Relaxed point defects in ZnS (F-43m)

Each is one defect in a periodic cell, named by the atoms that it adds and removes. Nearby atoms may have rearranged, and its site needn't be the most stable one. Unless it was free, the lattice is the bulk crystal's, which may come from another functional.

One S vacancy (S26Zn27, charge +2), relaxed in r2SCAN+rVV10:
53
Lattice="-8.0528 0 8.0528 0 8.0528 8.0528 -8.0528 8.0528 0" pbc="T T T"
Zn -5.362 2.686 2.682
Zn -0.305 2.984 2.977
Zn -5.062 7.745 2.979
S -4.018 4.032 4.032
S -6.748 6.708 4.028
S -9.391 9.351 4.029
Zn -5.377 5.368 5.362
Zn -8.034 8.064 5.413
Zn -10.734 10.723 5.359
Zn -5.38 10.725 5.408
S -6.752 4.032 6.707
S -9.398 6.705 6.7
S -4.018 6.704 6.706
S -12.07 9.35 6.706
S -6.707 9.397 6.729
S -9.401 12.082 6.704
Zn -5.063 2.985 7.736
Zn -0.299 7.753 7.745
Zn -5.363 8.046 8.04
Zn -8.057 10.741 8.041
Zn -8.04 5.422 8.055
Zn -10.683 8.061 8.055
Zn -2.735 10.729 8.052
Zn -10.736 13.419 8.058
Zn -5.377 13.368 8.051
S -9.395 4.03 9.349
S -12.074 6.704 9.35
S -6.71 6.728 9.396
S -9.377 9.392 9.395
S -4.043 9.396 9.39
S -12.078 12.079 9.429
S -6.705 12.058 9.392
S -9.395 14.761 9.43
Zn -10.735 5.367 10.72
Zn -5.38 5.415 10.717
Zn -8.056 8.048 10.736
Zn -2.732 8.066 10.713
Zn -10.689 10.723 10.715
Zn -8.036 13.37 10.712
S -9.401 6.704 12.086
S -12.079 9.431 12.08
S -6.709 9.392 12.062
S -14.727 12.077 12.079
S -9.394 12.081 12.073
S -12.073 14.76 12.075
Zn -10.737 8.063 13.414
Zn -5.376 8.058 13.362
Zn -8.042 10.727 13.362
Zn -16.096 13.418 13.414
Zn -10.734 13.419 13.404
S -9.399 9.435 14.76
S -12.074 12.083 14.752
S -14.723 14.756 14.759

One S vacancy (S26Zn27, charge +1, atomic moments summing to 0.4 μB), relaxed in r2SCAN+rVV10:
53
Lattice="-8.0528 0 8.0528 0 8.0528 8.0528 -8.0528 8.0528 0" pbc="T T T"
Zn -0.127 2.811 2.79
Zn -5.239 7.923 2.789
S -4.025 4.024 4.027
S -6.726 6.715 4.015
S -9.385 9.374 4.015
Zn -2.688 2.678 5.366
Zn -5.368 5.362 5.367
Zn -8.039 8.06 5.381
Zn -5.374 10.73 5.378
S -6.722 4.011 6.721
S -9.394 6.708 6.695
S -4.023 6.708 6.71
S -12.092 9.379 6.721
S -6.707 9.397 6.716
S -9.398 12.078 6.709
Zn -5.344 2.704 8.006
Zn -8.041 5.392 8.035
Zn -5.366 8.049 8.045
Zn -0.029 8.021 7.996
Zn -10.711 8.06 8.036
Zn -8.054 10.737 8.045
Zn -2.703 10.727 8.037
Zn -5.376 13.397 8.036
Zn -10.737 13.418 8.055
S -9.392 4.029 9.36
S -12.076 6.708 9.36
S -6.712 6.714 9.393
S -9.39 9.391 9.392
S -4.029 9.395 9.389
S -12.102 12.054 9.392
S -6.706 12.072 9.39
S -9.371 14.783 9.392
Zn -10.736 5.367 10.734
Zn -5.365 5.386 10.713
Zn -8.048 8.055 10.731
Zn -2.7 8.05 10.711
Zn -10.716 10.74 10.712
Zn -5.369 10.732 10.729
Zn -8.05 13.403 10.711
S -9.394 6.711 12.079
S -12.085 9.413 12.064
S -6.709 9.394 12.078
S -14.745 12.073 12.066
S -9.393 12.081 12.069
S -12.074 14.761 12.07
Zn -8.053 5.37 13.418
Zn -10.734 8.054 13.418
Zn -5.366 8.051 13.392
Zn -8.049 10.738 13.393
Zn -10.736 13.419 13.402
S -9.38 9.408 14.769
S -12.076 12.078 14.752
S -14.748 14.774 14.768

One S vacancy (S26Zn27, charge -3, atomic moments summing to 0.5 μB), relaxed in r2SCAN+rVV10:
53
Lattice="-8.0528 0 8.0528 0 8.0528 8.0528 -8.0528 8.0528 0" pbc="T T T"
Zn -5.358 2.69 2.675
Zn -8.084 5.403 2.682
Zn -10.648 8.069 2.666
S -9.306 9.463 3.945
S -4.008 4.017 4.03
S -6.726 6.668 4.066
Zn -8.076 8.059 5.309
Zn -5.364 5.363 5.368
Zn -0.002 5.372 5.369
Zn -13.385 8.071 5.411
Zn -10.74 10.648 5.361
S -6.73 4.055 6.68
S -9.425 6.744 6.704
S -4.003 6.718 6.713
S -6.707 9.396 6.703
S -9.416 12.069 6.712
S -12.163 9.474 6.775
Zn -10.625 2.672 8.027
Zn -8.089 5.346 8.025
Zn -13.379 5.387 8.025
Zn -5.361 8.048 8.042
Zn -10.843 8.062 8.026
Zn -8.061 10.737 8.041
Zn -10.737 13.419 8.109
Zn -6.149 2.479 8.448
Zn -15.332 8.252 8.44
S -12.146 12.014 9.345
S -9.326 14.824 9.344
S -9.377 4.035 9.425
S -12.096 6.705 9.424
S -6.705 6.7 9.394
S -9.412 9.385 9.387
S -4.006 9.4 9.384
S -6.712 12.084 9.389
Zn -13.875 8.165 10.39
Zn -15.657 10.627 10.394
Zn -10.738 5.369 10.679
Zn -8.062 8.041 10.729
Zn -10.82 10.72 10.718
Zn -13.383 13.383 10.738
S -12.161 9.323 11.994
S -9.412 6.716 12.083
S -6.71 9.392 12.072
S -9.417 12.044 12.059
S -14.747 12.12 12.12
S -12.048 14.796 12.06
Zn -10.732 8.138 13.412
Zn -13.391 10.728 13.357
Zn -10.735 13.418 13.402
Zn -8.081 10.719 13.465
S -14.737 14.732 14.73
S -9.305 9.313 14.826
S -12.046 12.04 14.758

One interstitial S atom (S28Zn27, charge -2), loosely relaxed in r2SCAN+rVV10:
55
Lattice="-8.0528 0 8.0528 0 8.0528 8.0528 -8.0528 8.0528 0" pbc="T T T"
Zn -2.67 2.671 0.074
Zn -5.4 5.395 0.069
Zn -2.657 0.075 2.667
Zn -0.078 2.658 2.67
Zn -7.997 5.413 2.671
Zn -5.415 7.999 2.67
S -4.038 4.038 4.043
S -6.731 6.731 4.063
S -9.398 9.396 4.063
Zn -5.394 0.061 5.398
Zn -8.018 2.686 5.389
Zn -5.383 5.385 5.384
Zn -0.067 5.386 5.397
Zn -2.683 8.016 5.394
Zn -8.064 8.064 5.408
Zn -10.745 10.74 5.385
S -6.734 4.05 6.733
S -9.413 6.717 6.735
S -4.049 6.732 6.736
S -12.081 9.399 6.74
S -6.72 9.414 6.737
S -9.405 12.077 6.738
Zn -5.409 2.674 8.004
Zn -2.674 5.406 8.006
Zn -8.056 5.402 8.074
Zn -10.729 8.073 8.075
Zn -5.405 8.054 8.073
Zn -8.076 10.73 8.077
S -12.095 12.093 9.122
S -9.394 4.049 9.408
S -12.082 6.731 9.406
S -6.703 6.701 9.449
S -14.788 9.393 9.396
S -9.434 9.433 9.448
S -4.049 9.392 9.405
S -6.731 12.078 9.409
S -9.391 14.786 9.396
Zn -10.742 5.386 10.737
Zn -8.07 8.066 10.732
Zn -5.384 10.737 10.738
Zn -10.819 10.808 10.794
Zn -13.373 13.38 10.794
S -9.402 6.727 12.09
S -12.12 9.112 12.094
S -6.729 9.399 12.088
S -15.074 12.061 12.092
S -12.097 12.095 12.126
S -9.118 12.119 12.089
S -12.061 15.077 12.094
Zn -13.404 10.775 13.393
Zn -10.777 13.406 13.388
S -9.408 9.41 14.776
S -14.771 14.765 14.775
S -12.087 12.086 15.088
Zn -8.062 8.062 16.088

Zn in place of one S atom (S26Zn28, charge +4), relaxed in r2SCAN+rVV10:
54
Lattice="-8.0528 0 8.0528 0 8.0528 8.0528 -8.0528 8.0528 0" pbc="T T T"
Zn -8.217 7.888 2.839
Zn -0.286 3.114 2.968
Zn -4.933 7.763 2.973
S -3.996 4.055 3.974
S -6.703 6.727 4.019
S -9.38 9.403 4.017
Zn -10.726 5.377 5.352
Zn -2.777 2.796 5.451
Zn -5.251 5.274 5.452
Zn -8.021 8.088 5.62
S -6.739 4.046 6.701
S -9.405 6.698 6.714
S -4.004 6.756 6.688
S -12.059 9.364 6.701
S -6.658 9.448 6.741
S -9.351 12.099 6.688
Zn -0.294 7.759 7.622
Zn -5.085 2.965 7.767
Zn -2.789 5.263 7.927
Zn -5.369 8.056 8.05
Zn -8.014 5.437 8.058
Zn -10.669 8.087 8.059
Zn -8.051 10.735 8.052
S -9.387 4.054 9.321
S -12.053 6.715 9.322
S -4.05 9.455 9.339
S -6.651 12.052 9.341
S -6.696 6.744 9.388
S -9.363 9.406 9.389
S -12.068 12.089 9.428
S -9.391 14.767 9.392
Zn -10.687 5.416 10.685
Zn -5.382 5.429 10.698
Zn -8.035 8.07 10.722
Zn -2.952 8.079 10.695
Zn -10.676 10.722 10.7
Zn -5.369 10.733 10.731
Zn -8.025 13.155 10.695
S -9.375 6.731 12.07
S -6.695 9.408 12.055
S -12.057 9.464 12.085
S -14.695 12.102 12.083
S -9.404 12.07 12.095
S -12.087 14.75 12.095
Zn -8.009 5.409 13.381
Zn -10.695 8.1 13.382
Zn -5.378 8.087 13.359
Zn -8.015 10.727 13.359
Zn -13.402 10.758 13.449
S -9.392 9.468 14.746
S -12.056 12.104 14.735
S -14.691 14.764 14.744
Zn -10.766 10.768 16.074
Zn -13.393 13.391 16.075

Zn in place of one S atom (S26Zn28, charge -4), relaxed in r2SCAN+rVV10:
54
Lattice="-8.0528 0 8.0528 0 8.0528 8.0528 -8.0528 8.0528 0" pbc="T T T"
Zn -0.145 0.279 0.33
Zn -5.37 2.718 2.689
Zn -8.078 5.436 2.718
Zn -10.747 8.063 2.766
Zn -5.933 8.644 3.076
S -9.334 9.392 3.948
S -3.973 4.036 3.979
S -6.761 6.66 4.153
Zn -5.339 5.328 5.323
Zn -10.664 10.656 5.252
Zn -8.059 2.697 5.439
Zn -10.771 5.408 5.424
Zn -8.159 8.055 5.369
Zn -13.472 8.112 5.529
S -9.376 12.076 6.644
S -6.691 4.081 6.683
S -4.019 6.704 6.69
S -6.721 9.413 6.713
S -12.042 9.527 6.669
S -9.441 6.739 6.805
Zn -2.655 5.343 7.996
Zn -5.369 8.057 8.031
Zn -8.077 10.766 8.04
Zn -10.686 2.738 8.071
Zn -8.093 5.306 8.074
Zn -13.477 5.54 8.082
Zn -10.887 8.104 8.079
Zn -5.608 2.77 8.37
Zn -13.96 8.538 8.814
S -9.226 3.855 9.443
S -6.705 6.723 9.4
S -9.419 9.434 9.42
S -4.04 9.399 9.401
S -6.748 12.114 9.416
S -12.016 12.188 9.436
S -9.518 14.703 9.447
S -12.102 6.745 9.472
Zn -15.481 10.128 9.895
Zn -10.654 5.297 10.498
Zn -8.077 8.052 10.743
Zn -10.783 10.777 10.774
Zn -13.427 13.418 10.808
S -9.397 6.66 12.034
S -14.761 12.008 11.991
S -6.73 9.419 12.093
S -9.409 12.109 12.139
S -12.014 9.46 12.204
S -12.14 14.816 12.168
Zn -15.997 13.362 13.301
Zn -10.701 8.016 13.369
Zn -13.419 10.851 13.423
S -9.469 9.393 14.721
S -14.893 14.754 14.728
S -12.115 12.145 14.857

Zn in place of one S atom (S26Zn28, charge -3, atomic moments summing to 0.6 μB), loosely relaxed in r2SCAN+rVV10:
54
Lattice="-8.0528 0 8.0528 0 8.0528 8.0528 -8.0528 8.0528 0" pbc="T T T"
Zn -5.381 2.722 2.685
Zn -8.076 5.474 2.678
Zn -10.723 8.091 2.73
Zn -5.92 8.597 3.204
S -3.99 4.019 4.013
S -9.345 9.41 3.979
S -6.777 6.649 4.191
Zn -10.707 10.647 5.316
Zn -5.307 5.35 5.353
Zn -10.775 5.407 5.39
Zn -13.46 8.079 5.442
Zn -8.167 8.065 5.399
S -6.756 4.105 6.632
S -4.011 6.715 6.73
S -6.727 9.423 6.721
S -12.126 9.484 6.719
S -9.402 12.069 6.679
S -9.465 6.733 6.788
Zn -5.38 8.071 8.044
Zn -7.981 0.292 8.139
Zn -10.689 2.756 8.087
Zn -8.115 5.326 8.075
Zn -13.459 5.508 8.072
Zn -10.871 8.076 8.084
Zn -8.08 10.766 8.058
Zn -10.7 13.418 8.063
Zn -5.805 2.728 8.239
Zn -13.853 8.471 8.955
S -6.719 6.719 9.392
S -9.433 9.421 9.413
S -4.041 9.42 9.395
S -12.088 12.127 9.372
S -6.743 12.126 9.413
S -9.422 14.826 9.377
S -9.229 3.873 9.46
S -12.061 6.679 9.472
Zn -15.423 10.212 10.082
Zn -10.644 5.265 10.589
Zn -8.083 8.049 10.732
Zn -10.826 10.762 10.733
Zn -13.427 13.407 10.773
S -14.746 12.018 12.016
S -9.396 6.669 12.054
S -6.743 9.42 12.076
S -9.447 12.135 12.053
S -12.112 14.811 12.103
S -11.999 9.449 12.238
Zn -16.049 13.329 13.312
Zn -10.684 8.01 13.421
Zn -13.41 10.847 13.449
Zn -8.1 10.791 13.394
S -9.426 9.436 14.733
S -14.858 14.72 14.68
S -12.092 12.146 14.845

One interstitial Zn atom (S64Zn65, charge +2), relaxed in r2SCAN+rVV10:
129
Lattice="-10.737 0 10.737 0 10.737 10.737 -10.737 10.737 0" pbc="T T T"
Zn -2.684 2.684 0.003
Zn -0.094 0.095 0.094
Zn -5.276 5.277 0.092
Zn -8.053 8.055 0.186
Zn -2.687 0.004 2.686
Zn -5.364 2.682 2.685
Zn -0.004 2.686 2.685
Zn -8.05 5.365 2.713
Zn -2.682 5.365 2.685
Zn -10.741 8.056 2.712
Zn -5.363 8.052 2.713
Zn -8.054 10.743 2.714
S -4.028 4.026 4.027
S -6.711 6.711 4.029
S -9.392 9.392 4.029
S -12.076 12.075 4.027
Zn -5.273 0.097 5.273
Zn -0.093 5.276 5.275
Zn -8.052 2.715 5.364
Zn -2.684 2.684 5.363
Zn -10.734 5.372 5.371
Zn -5.37 5.372 5.37
Zn -13.392 8.055 5.364
Zn -8.053 8.053 5.378
Zn -2.714 8.052 5.364
Zn -10.734 10.735 5.37
Zn -5.371 10.735 5.371
Zn -8.054 13.394 5.364
S -6.711 4.029 6.711
S -9.396 6.707 6.709
S -4.03 6.711 6.711
S -12.074 9.392 6.712
S -6.708 9.395 6.709
S -14.758 12.082 6.727
S -9.393 12.073 6.712
S -12.083 14.757 6.725
Zn -8.053 0.187 8.053
Zn -10.741 2.716 8.053
Zn -5.364 2.715 8.052
Zn -13.393 5.366 8.054
Zn -8.053 5.378 8.053
Zn -2.713 5.365 8.05
Zn -15.919 8.056 8.052
Zn -10.728 8.053 8.053
Zn -5.377 8.054 8.053
Zn -0.186 8.054 8.053
Zn -13.391 10.742 8.051
Zn -8.052 10.729 8.053
Zn -2.714 10.742 8.053
Zn -10.74 13.393 8.051
Zn -5.364 13.394 8.054
Zn -8.052 15.921 8.053
S -9.394 4.029 9.394
S -12.075 6.71 9.394
S -6.709 6.708 9.396
S -14.737 9.417 9.419
S -9.396 9.394 9.396
S -4.029 9.392 9.393
S -17.423 12.103 9.419
S -12.079 12.08 9.402
S -6.711 12.075 9.393
S -9.417 14.738 9.417
S -14.761 14.761 9.402
S -12.103 17.422 9.417
Zn -8.054 2.715 10.741
Zn -10.735 5.371 10.735
Zn -5.371 5.372 10.734
Zn -13.391 8.052 10.741
Zn -8.053 8.053 10.728
Zn -2.712 8.055 10.74
Zn -10.734 10.735 10.734
Zn -5.37 10.736 10.734
Zn -13.421 13.422 10.741
Zn -8.051 13.394 10.74
Zn -16.09 10.752 10.753
Zn -10.751 16.093 10.752
S -12.077 4.026 12.076
S -14.757 6.723 12.083
S -9.394 6.71 12.075
S -17.424 9.416 12.105
S -12.08 9.401 12.08
S -6.711 9.392 12.074
S -20.116 12.082 12.083
S -14.759 12.082 12.083
S -9.402 12.08 12.079
S -4.027 12.075 12.076
S -17.44 14.762 12.081
S -12.082 14.759 12.082
S -6.724 14.757 12.083
S -14.761 17.44 12.08
S -9.416 17.423 12.104
S -12.084 20.116 12.083
Zn -8.053 5.367 13.392
Zn -10.74 8.053 13.391
Zn -5.365 8.054 13.391
Zn -13.42 10.742 13.421
Zn -8.052 10.741 13.39
Zn -16.102 13.423 13.42
Zn -10.74 13.422 13.42
Zn -13.421 16.103 13.421
S -9.419 9.417 14.738
S -17.424 17.423 14.739
S -12.081 6.726 14.759
S -14.761 9.401 14.761
S -17.439 12.08 14.762
S -12.083 12.083 14.759
S -6.729 12.08 14.759
S -20.115 14.759 14.759
S -14.76 14.759 14.76
S -9.402 14.761 14.761
S -12.08 17.439 14.761
S -14.761 20.113 14.76
Zn -8.052 8.055 15.918
Zn -10.752 10.753 16.09
Zn -13.421 13.423 16.102
Zn -16.09 16.092 16.091
S -12.103 9.416 17.423
S -14.762 12.08 17.44
S -9.418 12.102 17.424
S -17.424 14.738 17.425
S -12.081 14.762 17.44
S -20.132 17.446 17.446
S -14.739 17.424 17.425
S -17.447 20.131 17.447
Zn -18.789 18.787 18.79
S -12.082 12.081 20.114
S -14.759 14.758 20.116
S -17.444 17.444 20.134
S -20.133 20.131 20.132

One Zn vacancy (S64Zn63, charge -2), relaxed in r2SCAN+rVV10:
127
Lattice="-10.737 0 10.737 0 10.737 10.737 -10.737 10.737 0" pbc="T T T"
S -4.025 4.025 4.027
S -6.712 6.711 4.026
S -9.396 9.394 4.011
S -12.08 12.079 4.012
Zn -10.738 10.738 5.334
Zn -5.369 5.37 5.369
Zn -8.068 8.07 5.352
Zn -13.407 13.408 5.353
S -6.711 4.025 6.712
S -9.393 6.711 6.712
S -4.025 6.711 6.713
S -12.079 9.393 6.706
S -6.712 9.392 6.712
S -14.761 12.08 6.712
S -9.395 12.077 6.706
S -12.081 14.76 6.713
Zn -8.067 5.356 8.066
Zn -10.742 8.051 8.05
Zn -5.353 8.069 8.068
Zn -13.423 10.732 8.05
Zn -8.051 10.743 8.05
Zn -16.12 13.408 8.067
Zn -10.732 13.424 8.05
Zn -13.406 16.122 8.068
S -9.393 4.011 9.394
S -12.078 6.704 9.396
S -6.711 6.71 9.394
S -14.767 9.394 9.396
S -9.395 9.393 9.396
S -4.012 9.393 9.396
S -17.461 12.079 9.394
S -12.079 12.078 9.395
S -6.706 12.077 9.397
S -14.761 14.761 9.393
S -9.396 14.767 9.397
S -12.079 17.462 9.396
Zn -10.736 5.335 10.737
Zn -13.423 8.05 10.732
Zn -8.051 8.051 10.742
Zn -16.138 10.738 10.737
Zn -10.737 10.738 10.737
Zn -5.336 10.738 10.738
Zn -13.424 13.424 10.742
Zn -8.05 13.424 10.732
Zn -16.106 16.105 10.745
Zn -10.738 16.14 10.738
Zn -18.854 13.359 10.796
Zn -13.362 18.851 10.799
S -20.198 12.015 12.011
S -12.022 20.191 12.02
S -12.08 4.011 12.08
S -14.762 6.71 12.081
S -9.395 6.704 12.08
S -17.462 9.393 12.078
S -12.079 9.393 12.08
S -6.706 9.393 12.08
S -14.768 12.077 12.08
S -9.395 12.078 12.08
S -4.012 12.079 12.081
S -17.45 14.759 12.072
S -12.079 14.766 12.08
S -6.712 14.761 12.082
S -14.764 17.446 12.074
S -9.395 17.462 12.079
Zn -13.407 5.354 13.407
Zn -16.121 8.068 13.406
Zn -10.733 8.05 13.424
Zn -13.424 10.742 13.424
Zn -8.05 10.733 13.424
Zn -18.854 10.8 13.355
Zn -21.412 13.36 13.356
Zn -16.12 13.424 13.425
Zn -10.742 13.424 13.424
Zn -5.354 13.409 13.407
Zn -18.788 16.091 13.424
Zn -13.424 16.119 13.425
Zn -8.068 16.123 13.406
Zn -16.093 18.787 13.425
Zn -10.8 18.852 13.36
Zn -13.362 21.414 13.36
S -12.081 6.71 14.763
S -14.763 9.391 14.763
S -9.395 9.394 14.768
S -17.45 12.068 14.761
S -12.078 12.077 14.769
S -6.711 12.08 14.763
S -20.14 14.759 14.761
S -14.763 14.76 14.763
S -9.392 14.762 14.762
S -17.448 17.445 14.763
S -12.072 17.446 14.764
S -14.763 20.137 14.764
Zn -13.407 8.069 16.121
Zn -16.105 10.746 16.106
Zn -10.737 10.738 16.138
Zn -18.787 13.424 16.091
Zn -13.424 13.424 16.12
Zn -8.067 13.409 16.12
Zn -21.466 16.105 16.105
Zn -16.105 16.105 16.105
Zn -10.745 16.104 16.107
Zn -18.787 18.787 16.117
Zn -13.424 18.787 16.093
Zn -16.105 21.468 16.106
S -17.447 14.76 17.448
S -20.137 17.446 17.449
S -14.762 17.445 17.448
S -17.447 20.134 17.448
S -12.078 9.393 17.463
S -14.76 12.07 17.452
S -9.393 12.078 17.462
S -12.071 14.758 17.452
Zn -16.092 13.424 18.788
Zn -18.787 16.117 18.787
Zn -13.423 16.092 18.788
Zn -16.116 18.787 18.788
Zn -21.411 18.852 18.85
Zn -18.849 21.413 18.848
Zn -13.356 10.8 18.855
Zn -10.798 13.357 18.854
S -14.76 14.758 20.141
S -17.447 17.446 20.138
S -12.01 12.012 20.201
S -20.19 20.193 20.189
Zn -13.357 13.359 21.411
Zn -18.85 18.851 21.41
Zn -16.105 16.105 21.467
